Relaxed structures from a DFT study of interstitial Mg in Ta2O5 (C2/c)

They can include metastable forms and reference structures, such as a clean host or a free molecule. Learned potentials proposed many of the starting structures, and made any amorphous part.

A periodic cell (MgO50Ta20, charge +2), relaxed in r2SCAN:
71
Lattice="6.4114 -7.3006 0.0282 -7.7548 -2.4335 5.341 -5.068 -7.3006 -5.3974" pbc="T T T"
Ta -0.792 -13.467 -4.105
Ta -3.626 -10.976 -3.974
O -5.401 -6.83 -4.037
Ta -3.58 -6.271 -3.919
O -1.799 -14.985 -3.368
O -1.772 -10.111 -3.379
O 2.084 -11.908 -2.851
O -4.285 -9.476 -2.866
O -0.77 -12.454 -2.561
O -7.178 -10.049 -2.565
O -0.778 -7.586 -2.556
O -3.288 -11.86 -2.03
O 3.125 -9.403 -1.959
O -3.286 -6.972 -2.001
Ta -7.845 -8.561 -1.462
Ta -1.432 -10.958 -1.429
O -6.085 -7.823 -1.368
Ta -1.415 -6.072 -1.433
Ta -4.223 -13.419 -1.34
O 0.347 -10.272 -1.321
Ta -4.311 -8.533 -1.278
O 0.341 -5.357 -1.312
O -6.095 -12.814 -1.222
Ta 2.133 -10.955 -1.223
Ta 2.098 -6.092 -1.197
O -2.505 -14.304 -0.699
O -8.853 -11.857 -0.732
O -2.461 -9.416 -0.706
O 3.964 -6.973 -0.663
O -2.454 -4.547 -0.695
O -4.976 -10.035 -0.183
O -4.97 -5.187 -0.188
O 1.454 -2.752 -0.162
O -4.991 -14.9 -0.073
O 1.448 -7.618 -0.132
O -7.841 -14.329 0.128
O -1.529 -11.939 0.132
O -7.845 -9.506 0.12
O -1.425 -7.053 0.137
O -1.426 -2.193 0.168
O -10.348 -10.159 0.624
O -4.094 -12.572 0.711
O -3.957 -7.687 0.665
O 2.469 -5.243 0.704
O -3.945 -2.831 0.669
Mg -6.191 -13.5 0.814
Ta -8.512 -10.998 1.229
Ta -2.077 -8.548 1.213
Ta -8.568 -6.128 1.24
O -0.332 -9.315 1.322
O -6.796 -6.844 1.29
Ta -2.087 -3.708 1.254
O -6.713 -11.715 1.366
Ta 1.435 -8.61 1.427
Ta -5.016 -6.165 1.365
O -0.324 -4.423 1.375
Ta -4.896 -10.856 1.458
O -3.118 -10.103 1.996
O -9.56 -7.692 1.979
O -3.128 -5.255 1.979
O -5.688 -9.447 2.527
O 0.734 -7.093 2.527
O -5.644 -4.657 2.488
O -2.104 -7.618 2.806
O -8.547 -5.159 2.798
O -4.631 -7 3.347
O -4.623 -2.132 3.342
Ta -2.851 -6.113 3.838
Ta -2.764 -10.964 3.971
O -0.99 -10.267 4.038
Ta -5.631 -3.695 4.048

A periodic cell (MgO120Ta48, charge +2), relaxed in r2SCAN:
169
Lattice="-12.8228 0 -0.0563 -3.7247 7.3006 -10.7666 -3.7247 -7.3006 -10.7666" pbc="T T T"
O -17.805 -0.391 -20.903
O -7.781 0.513 -20.177
O -10.57 -0.357 -19.535
O -13.078 0.264 -19.021
O -15.983 -0.271 -18.75
O -12.071 -2.091 -18.17
O -18.489 0.354 -18.188
Ta -10.226 -1.219 -17.576
Ta -16.607 1.243 -17.619
O -8.455 -0.497 -17.491
Ta -13.066 1.23 -17.452
O -14.845 1.946 -17.536
Ta -6.69 -1.219 -17.389
O -17.665 -2.088 -16.877
O -11.247 0.336 -16.859
O -17.646 2.778 -16.887
O -7.37 -2.719 -16.303
O -13.767 -0.273 -16.343
O -7.333 2.157 -16.297
O -10.235 -2.169 -16.001
O -16.627 0.27 -16.049
O -10.228 2.691 -16.037
O -12.754 -2.778 -15.484
O -6.331 -0.353 -15.461
O -12.732 2.075 -15.502
Ta -10.933 -3.666 -14.894
Ta -17.306 -1.215 -14.946
Ta -10.895 1.191 -14.914
O -15.525 2.912 -14.853
Ta -17.297 3.617 -14.922
O -9.154 -4.387 -14.807
O -15.542 -1.947 -14.82
Ta -13.77 -1.216 -14.77
O -9.122 0.483 -14.814
Ta -13.748 3.619 -14.781
Ta -7.398 -3.675 -14.73
Ta -7.35 1.195 -14.721
O -11.923 -0.354 -14.165
O -11.912 4.517 -14.186
O -5.509 -2.784 -14.144
O -5.5 2.08 -14.143
O -14.469 -4.622 -13.658
O -14.423 0.283 -13.65
O -14.431 5.128 -13.675
O -8.02 -2.167 -13.612
O -8.008 2.703 -13.615
O -17.32 -5.151 -13.371
O -17.317 -0.277 -13.362
O -17.309 4.591 -13.36
O -10.931 -2.707 -13.319
O -10.897 2.162 -13.348
O -7.018 -4.527 -12.775
O -13.442 -2.09 -12.811
O -7.002 0.345 -12.775
O -13.403 2.793 -12.82
O -6.995 5.215 -12.778
Ta -5.237 -3.635 -12.293
Ta -11.553 3.681 -12.25
Ta -11.579 -6.101 -12.235
Ta -11.573 -1.178 -12.224
Ta -5.155 1.239 -12.197
O -16.206 1.95 -12.172
Ta -5.154 6.099 -12.196
O -9.814 -5.369 -12.125
Ta -14.358 -3.655 -12.124
O -9.8 -0.499 -12.114
Ta -14.421 1.267 -12.091
O -9.783 4.382 -12.144
Ta -14.431 6.067 -12.102
Ta -8.046 -6.093 -12.026
O -16.231 -3.041 -12.009
Ta -8.014 -1.196 -12.04
Ta -8.008 3.667 -12.044
O -12.637 -4.531 -11.486
O -6.175 -2.083 -11.468
O -12.59 0.364 -11.493
O -6.172 2.779 -11.457
O -12.581 5.211 -11.496
O -15.097 -0.239 -10.97
O -15.097 4.585 -10.966
O -8.688 -2.704 -10.931
O -8.684 2.166 -10.927
O -8.687 7.013 -10.923
O -15.13 -5.119 -10.844
O -11.587 -7.044 -10.654
O -11.67 -2.162 -10.657
O -11.557 2.723 -10.663
O -5.151 -4.551 -10.609
O -5.148 0.273 -10.622
O -5.165 5.144 -10.621
O -7.674 -5.218 -10.099
O -14.232 -2.796 -10.075
O -7.665 -0.346 -10.089
O -14.078 2.099 -10.127
O -7.668 4.516 -10.092
Mg -3.495 -3.715 -9.916
Ta -12.215 1.246 -9.559
Ta -5.865 -6.135 -9.515
O -10.496 -4.348 -9.452
Ta -12.273 -3.662 -9.525
Ta -5.858 -1.195 -9.503
O -10.463 0.496 -9.451
Ta -5.826 3.632 -9.51
Ta -12.217 6.032 -9.539
Ta -8.701 -3.665 -9.361
O -4.034 -1.924 -9.389
Ta -8.691 1.216 -9.351
O -4.052 2.929 -9.415
Ta -15.101 3.635 -9.385
O -10.454 5.328 -9.441
Ta -15.05 -6.246 -9.331
Ta -15.04 -1.074 -9.345
Ta -8.686 6.043 -9.346
O -13.272 -5.229 -8.789
O -6.841 -2.771 -8.785
O -13.254 -0.326 -8.801
O -6.851 2.091 -8.769
O -13.258 4.517 -8.802
O -9.356 -2.161 -8.258
O -2.973 -4.573 -8.232
O -2.991 0.334 -8.207
O -9.366 2.708 -8.239
O -2.939 5.154 -8.216
O -5.832 -5.124 -7.972
O -12.274 -2.697 -7.965
O -12.245 2.173 -7.97
O -5.833 -0.256 -7.931
O -5.835 4.593 -7.935
O -8.338 -4.521 -7.423
O -14.766 -2.063 -7.41
O -8.344 0.35 -7.408
O -14.762 2.791 -7.427
Ta -6.502 -3.634 -6.832
Ta -12.918 -1.199 -6.821
O -11.138 -0.498 -6.763
Ta -6.522 1.25 -6.816
Ta -12.921 3.668 -6.845
O -11.147 4.381 -6.754
O -4.713 -2.939 -6.739
Ta -9.363 -1.201 -6.685
O -4.743 1.964 -6.711
Ta -9.375 3.67 -6.665
Ta -2.933 -3.618 -6.6
Ta -2.974 1.277 -6.601
O -7.513 -2.087 -6.097
O -13.94 0.353 -6.116
O -7.536 2.785 -6.077
O -10.021 -2.716 -5.581
O -10.039 2.156 -5.558
O -3.62 -0.262 -5.523
O -12.91 -2.165 -5.264
O -6.514 0.274 -5.253
O -12.925 2.7 -5.278
O -2.6 -2.785 -4.695
O -9.018 -0.361 -4.734
O -2.619 2.095 -4.684
Ta -7.162 -1.245 -4.158
Ta -13.579 1.182 -4.18
O -5.392 -1.947 -4.057
O -11.814 0.469 -4.087
Ta -3.619 -1.23 -3.954
Ta -10.032 1.163 -4.01
O -1.782 -0.35 -3.377
O -8.222 2.083 -3.396
O -4.3 0.266 -2.842
O -7.184 -0.278 -2.577
O -9.7 0.335 -2.044
O -12.475 -0.501 -1.396
O -2.448 0.36 -0.693

A periodic cell (MgO50Ta20, charge +2), relaxed in HSE06:
71
Lattice="6.4114 -7.3006 0.0282 -7.7548 -2.4335 5.341 -5.068 -7.3006 -5.3974" pbc="T T T"
Ta -0.797 -13.463 -4.109
Ta -3.622 -10.971 -3.968
O -5.4 -6.792 -4.038
Ta -3.574 -6.27 -3.916
O -1.797 -14.977 -3.362
O -1.77 -10.104 -3.374
O 2.098 -11.909 -2.837
O -4.271 -9.484 -2.847
O -0.784 -12.448 -2.581
O -7.194 -10.043 -2.584
O -0.792 -7.581 -2.575
O -3.292 -11.871 -2.034
O 3.126 -9.411 -1.965
O -3.288 -6.98 -2.01
Ta -7.848 -8.567 -1.467
Ta -1.435 -10.964 -1.434
O -6.084 -7.858 -1.369
Ta -1.418 -6.08 -1.435
Ta -4.218 -13.424 -1.334
O 0.347 -10.305 -1.324
Ta -4.308 -8.541 -1.273
O 0.342 -5.393 -1.313
O -6.094 -12.841 -1.222
Ta 2.136 -10.957 -1.216
Ta 2.103 -6.1 -1.195
O -2.507 -14.309 -0.696
O -8.853 -11.866 -0.729
O -2.459 -9.423 -0.698
O 3.967 -6.979 -0.655
O -2.455 -4.555 -0.69
O -4.962 -10.031 -0.163
O -4.956 -5.18 -0.17
O 1.463 -7.61 -0.114
O 1.466 -2.749 -0.143
O -4.977 -14.888 -0.045
O -7.851 -14.329 0.114
O -1.544 -11.945 0.113
O -7.863 -9.512 0.102
O -1.441 -7.058 0.121
O -1.441 -2.199 0.149
O -10.352 -10.153 0.624
O -4.093 -12.563 0.708
O -3.96 -7.68 0.657
O 2.469 -5.238 0.695
O -3.949 -2.825 0.663
Mg -6.189 -13.495 0.811
Ta -8.517 -10.993 1.224
Ta -2.082 -8.54 1.21
Ta -8.566 -6.126 1.234
Ta -2.09 -3.702 1.249
O -0.333 -9.278 1.322
O -6.794 -6.812 1.29
O -6.712 -11.69 1.358
Ta 1.439 -8.603 1.431
Ta -5.014 -6.158 1.368
O -0.325 -4.389 1.374
Ta -4.891 -10.851 1.463
O -3.122 -10.096 1.999
O -9.56 -7.685 1.986
O -3.125 -5.248 1.99
O -5.671 -9.457 2.543
O 0.747 -7.098 2.546
O -5.629 -4.661 2.507
O -2.119 -7.609 2.789
O -8.56 -5.155 2.779
O -4.628 -7.004 3.343
O -4.627 -2.139 3.339
Ta -2.853 -6.119 3.833
Ta -2.767 -10.97 3.966
O -0.991 -10.301 4.037
Ta -5.63 -3.701 4.056

A periodic cell (MgO50Ta20, charge +1, net moment 1 μB), relaxed in HSE06:
71
Lattice="6.4114 -7.3006 0.0282 -7.7548 -2.4335 5.341 -5.068 -7.3006 -5.3974" pbc="T T T"
Ta -0.767 -13.428 -4.129
Ta -3.615 -10.981 -3.968
O -5.386 -6.808 -4.03
Ta -3.571 -6.265 -3.909
O -1.795 -14.973 -3.363
O -1.764 -10.102 -3.381
O 2.098 -11.905 -2.842
O -4.272 -9.486 -2.849
O -0.783 -12.454 -2.568
O -7.194 -10.04 -2.576
O -0.792 -7.585 -2.577
O -3.278 -11.859 -2.036
O 3.124 -9.419 -1.967
O -3.285 -6.983 -2.002
Ta -7.848 -8.551 -1.475
Ta -1.434 -10.969 -1.437
O -6.075 -7.866 -1.361
Ta -1.419 -6.08 -1.434
Ta -4.235 -13.41 -1.324
O 0.347 -10.298 -1.329
Ta -4.299 -8.552 -1.271
O 0.339 -5.399 -1.317
O -6.051 -12.829 -1.232
Ta 2.126 -10.974 -1.205
Ta 2.107 -6.094 -1.204
O -2.476 -14.304 -0.689
O -8.867 -11.855 -0.727
O -2.458 -9.423 -0.707
O 3.961 -6.992 -0.663
O -2.451 -4.558 -0.699
O -4.957 -10.04 -0.162
O -4.974 -5.193 -0.182
O 1.456 -7.607 -0.109
O 1.46 -2.744 -0.14
O -4.96 -14.9 -0.044
O -7.847 -14.351 0.126
O -1.54 -11.931 0.121
O -7.867 -9.509 0.1
O -1.44 -7.062 0.121
O -1.446 -2.213 0.147
O -10.358 -10.156 0.631
O -4.082 -12.569 0.711
O -3.958 -7.689 0.658
O 2.459 -5.239 0.696
O -3.95 -2.826 0.657
Mg -6.196 -13.506 0.781
Ta -8.512 -10.989 1.214
Ta -2.073 -8.544 1.217
Ta -8.558 -6.128 1.227
O -6.713 -11.701 1.346
O -0.326 -9.273 1.333
O -6.793 -6.803 1.293
Ta -2.085 -3.717 1.27
Ta 1.455 -8.588 1.436
Ta -4.988 -6.161 1.385
O -0.318 -4.402 1.372
Ta -4.89 -10.863 1.467
O -3.177 -5.234 1.9
O -3.123 -10.098 1.994
O -9.552 -7.689 1.989
O -5.679 -9.476 2.539
O -5.64 -4.658 2.512
O 0.751 -7.108 2.558
O -2.127 -7.598 2.776
O -8.558 -5.155 2.778
O -4.67 -7.017 3.345
O -4.627 -2.143 3.35
Ta -2.867 -6.075 3.805
Ta -2.78 -10.985 3.969
O -1.003 -10.296 4.041
Ta -5.642 -3.695 4.055

A periodic cell (MgO50Ta20, charge +2), relaxed in DD-RSH-CAM:
71
Lattice="6.4114 -7.3006 0.0282 -7.7548 -2.4335 5.341 -5.068 -7.3006 -5.3974" pbc="T T T"
Ta -0.794 -13.454 -4.115
Ta -3.618 -10.969 -3.961
O -5.398 -6.763 -4.037
Ta -3.574 -6.258 -3.909
O -1.794 -14.965 -3.355
O -1.772 -10.097 -3.365
O 2.103 -11.896 -2.838
O -4.254 -9.495 -2.827
O -0.8 -12.439 -2.595
O -7.212 -10.031 -2.607
O -0.804 -7.576 -2.597
O -3.295 -11.882 -2.04
O 3.125 -9.417 -1.967
O -3.293 -6.986 -2.02
Ta -7.852 -8.575 -1.477
Ta -1.437 -10.969 -1.44
O -6.085 -7.893 -1.369
Ta -1.423 -6.086 -1.446
Ta -4.215 -13.427 -1.324
O 0.345 -10.336 -1.322
Ta -4.305 -8.546 -1.264
O 0.341 -5.43 -1.315
O -6.093 -12.865 -1.215
Ta 2.138 -10.963 -1.218
Ta 2.108 -6.103 -1.187
O -2.511 -14.317 -0.69
O -8.857 -11.874 -0.723
O -2.458 -9.431 -0.69
O -2.456 -4.563 -0.687
O 3.973 -6.983 -0.646
O -4.948 -10.019 -0.143
O 1.482 -7.597 -0.093
O -4.939 -5.171 -0.15
O 1.479 -2.74 -0.123
O -4.973 -14.869 -0.022
O -7.843 -14.324 0.115
O -1.561 -11.957 0.095
O -7.878 -9.525 0.083
O -1.461 -7.069 0.1
O -1.458 -2.208 0.128
O -10.354 -10.142 0.622
O -3.963 -7.671 0.65
O -4.095 -12.557 0.703
O 2.475 -5.23 0.686
O -3.954 -2.815 0.651
Mg -6.188 -13.489 0.81
Ta -8.514 -10.997 1.216
Ta -2.087 -8.537 1.203
Ta -8.57 -6.124 1.229
Ta -2.095 -3.7 1.24
O -6.713 -11.696 1.343
O -0.332 -9.241 1.321
O -6.79 -6.78 1.292
Ta 1.442 -8.597 1.44
Ta -5.006 -6.15 1.378
O -0.326 -4.355 1.368
Ta -4.891 -10.857 1.468
O -3.13 -10.089 2.003
O -9.558 -7.68 1.992
O -3.117 -5.241 2.003
O -5.612 -4.67 2.525
O -5.655 -9.473 2.564
O 0.762 -7.105 2.566
O -2.134 -7.599 2.769
O -8.575 -5.146 2.759
O -4.622 -7.01 3.344
O -4.629 -2.147 3.332
Ta -2.854 -6.124 3.834
Ta -2.773 -10.975 3.957
O -7.403 -3.035 4.006
Ta -5.625 -3.706 4.062

A periodic cell (MgO50Ta20, charge +1, net moment 1 μB), relaxed in DD-RSH-CAM:
71
Lattice="6.4114 -7.3006 0.0282 -7.7548 -2.4335 5.341 -5.068 -7.3006 -5.3974" pbc="T T T"
Ta -0.761 -13.419 -4.134
Ta -3.614 -10.978 -3.96
O -5.382 -6.785 -4.025
Ta -3.568 -6.259 -3.903
O -1.795 -14.966 -3.355
O -1.769 -10.097 -3.37
O 2.103 -11.894 -2.845
O -4.257 -9.497 -2.825
O -0.798 -12.45 -2.578
O -7.214 -10.028 -2.602
O -0.803 -7.58 -2.601
O -3.28 -11.868 -2.041
O 3.125 -9.424 -1.971
O -3.288 -6.989 -2.013
Ta -7.854 -8.554 -1.484
Ta -1.439 -10.977 -1.445
O -6.08 -7.899 -1.362
Ta -1.424 -6.086 -1.446
Ta -4.233 -13.414 -1.315
O 0.344 -10.33 -1.33
Ta -4.3 -8.554 -1.262
O 0.337 -5.432 -1.319
O -6.04 -12.85 -1.215
Ta 2.127 -10.979 -1.205
Ta 2.11 -6.099 -1.201
O -2.483 -14.314 -0.679
O -8.878 -11.862 -0.716
O -2.459 -9.431 -0.695
O 3.966 -6.993 -0.652
O -2.451 -4.567 -0.701
O -4.956 -5.182 -0.168
O -4.943 -10.027 -0.141
O 1.475 -7.594 -0.089
O 1.47 -2.735 -0.117
O -4.957 -14.881 -0.019
O -7.836 -14.349 0.148
O -1.556 -11.943 0.103
O -7.88 -9.524 0.079
O -1.458 -7.074 0.096
O -1.462 -2.221 0.122
O -10.357 -10.144 0.628
O -3.959 -7.678 0.647
O -3.956 -2.814 0.644
O -4.082 -12.562 0.707
O 2.463 -5.229 0.685
Mg -6.197 -13.499 0.786
Ta -8.512 -10.992 1.207
Ta -2.075 -8.542 1.21
Ta -8.552 -6.129 1.222
O -6.714 -11.708 1.331
O -0.323 -9.238 1.33
O -6.783 -6.769 1.292
Ta -2.09 -3.709 1.254
Ta 1.461 -8.579 1.444
Ta -4.971 -6.15 1.391
O -0.321 -4.366 1.369
Ta -4.89 -10.868 1.472
O -3.169 -5.216 1.905
O -3.132 -10.092 1.998
O -9.55 -7.683 1.995
O -5.622 -4.668 2.534
O -5.667 -9.497 2.56
O 0.766 -7.112 2.577
O -2.137 -7.587 2.753
O -8.573 -5.146 2.757
O -4.677 -7.032 3.336
O -4.629 -2.151 3.343
Ta -2.871 -6.089 3.808
Ta -2.785 -10.987 3.959
O -1.005 -10.331 4.037
Ta -5.639 -3.698 4.065
